Cubic AgNaVF6 from first principles

AgNaVF6 was derived from AgTlVF6 (F-43m; itself a randomly generated crystal) by replacing Tl by Na.

How was it computed?
VASP relaxed the cell in r2SCAN, with PBE PAW potentials (F, Na_pv, V_sv, Ag), a 520 eV cutoff, Gaussian smearing of 0.1 eV. That geometry also served for the hybrid HSE06 (VASP). A copy was also relaxed with LDA+U (VASP; U = 3.1 eV on V d) and the machine-learned potential PET-OMat-S.

Computing times, on virtual CPUs of a shared Intel Xeon server
Method | k-points | One run
r2SCAN (VASP) | 6×6×6 | not given
r2SCAN (GPAW) | 6×6×6 | 3.9 min on 8 CPUs
LDA+U (VASP) | 6×6×6 | not given
SCAN (VASP) | 6×6×6 | not given
HSE06 (VASP) | 4×4×4 | not given
PET-OMat-S | n/a | under 1 s on 1 CPU
One run is the wall time to compute the 9-atom cell from scratch, at fixed geometry with those k-points, plus any analysis of its bands, orbitals and charges, which differs between methods.

A machine-learned potential finds that this structure, once disturbed, distorts and gains at least 64 meV per atom. The spins were started parallel, and another order may lie lower.

Where are the atoms?
data_AgNaVF6
_symmetry_space_group_name_H-M 'F-43m'
_symmetry_Int_Tables_number 216
_cell_length_a 8.388
_cell_length_b 8.388
_cell_length_c 8.388
_cell_angle_alpha 90
_cell_angle_beta 90
_cell_angle_gamma 90
loop_
_atom_site_label
_atom_site_fract_x
_atom_site_fract_y
_atom_site_fract_z
F1 0.0294 0.25 0.25
V1 0.25 0.25 0.25
Ag1 0.25 0.25 0.75
Na1 0 0 0.5

What is known of its stability?
At 0 K, PET-OMat-S finds it unstable, with imaginary vibration at the zone centre (down to 113i cm⁻¹).

What does the calculation predict?
Band gap (eV): r2SCAN gives 0.00, HSE06 gives 0.45, LDA+U gives 0.00
Formation energy (eV/atom): r2SCAN gives −2.601
Spin moment per atom (μB): r2SCAN gives 0.11, HSE06 gives 0.11, LDA+U gives 0.11
Volume per atom (Å³): r2SCAN gives 16.39, LDA+U gives 15.54, PET-OMat-S gives 17.38

It has no band gap in r2SCAN.